Relaxed point defects in ZrPd6Nb (P4/mmm)

Each is one defect in a periodic cell, named by the atoms that it adds and removes. Nearby atoms may have rearranged, and its site needn't be the most stable one. Unless it was free, the lattice is the bulk crystal's, which may come from another functional.

One interstitial B atom (BNb8Pd48Zr8, net moment 4.9 μB), relaxed in r2SCAN with the lattice free:
65
Lattice="7.9653 7.9658 0 0 -7.9658 7.9961 15.9305 15.9317 -15.9921" pbc="T T T"
Pd 15.933 13.94 -13.965
Pd 13.96 13.957 -11.999
Nb 15.951 15.931 -11.999
Nb 19.897 15.931 -11.999
Pd 17.924 17.766 -11.999
Nb 20.067 19.91 -11.999
Pd 13.959 11.944 -10.015
Pd 15.933 13.94 -10.034
Pd 17.924 15.908 -10.004
Pd 19.935 17.905 -10.019
Pd 9.959 9.934 -7.973
Pd 13.942 9.947 -8.001
Zr 15.944 11.944 -8.015
Pd 13.942 13.942 -8.001
Pd 17.924 13.955 -8.03
Zr 15.935 15.927 -8.001
Zr 19.913 15.927 -8.001
Pd 17.924 11.944 -6.14
Pd 7.948 5.984 -5.983
Pd 11.97 5.984 -5.983
Pd 9.959 7.981 -5.998
Pd 13.942 7.961 -5.973
Pd 11.951 9.949 -5.968
Pd 15.913 9.939 -5.983
Pd 13.924 11.944 -5.988
Pd 9.959 6.123 -4.003
Nb 7.986 7.957 -4.003
Nb 11.932 7.957 -4.003
Pd 13.924 9.932 -4.003
Pd 9.959 9.954 -4.003
Nb 11.962 11.944 -4.003
Nb 15.782 11.944 -4.003
B 17.924 11.944 -4.003
Pd 5.959 3.979 -2.019
Pd 7.948 5.984 -2.023
Pd 11.97 5.984 -2.023
Pd 9.959 7.981 -2.008
Pd 13.942 7.961 -2.033
Pd 11.951 9.949 -2.038
Pd 15.913 9.939 -2.023
Pd 9.959 3.979 -1.867
Pd 1.994 1.968 -0.034
Pd 5.976 1.981 -0.005
Zr 7.978 3.979 0.008
Zr 11.939 3.979 0.008
Pd 5.976 5.976 -0.005
Pd 9.959 5.989 0.023
Zr 7.97 7.961 -0.005
Zr 11.948 7.961 -0.005
Pd 3.985 -1.992 2.028
Pd 1.994 -0.024 1.998
Pd 5.976 -0.004 2.023
Pd 4.005 1.973 2.013
Pd 7.967 1.983 2.028
Pd 5.994 3.979 2.008
Pd 9.959 3.979 2.035
Pd 1.994 -1.997 3.993
Pd 5.958 -1.975 3.993
Pd 5.994 1.966 3.993
Nb 7.956 3.979 3.993
Pd 1.994 -3.987 5.951
Pd 3.985 -1.992 5.958
Pd 5.976 -0.004 5.963
Pd 7.967 1.983 5.958
Zr 3.974 -3.987 7.977
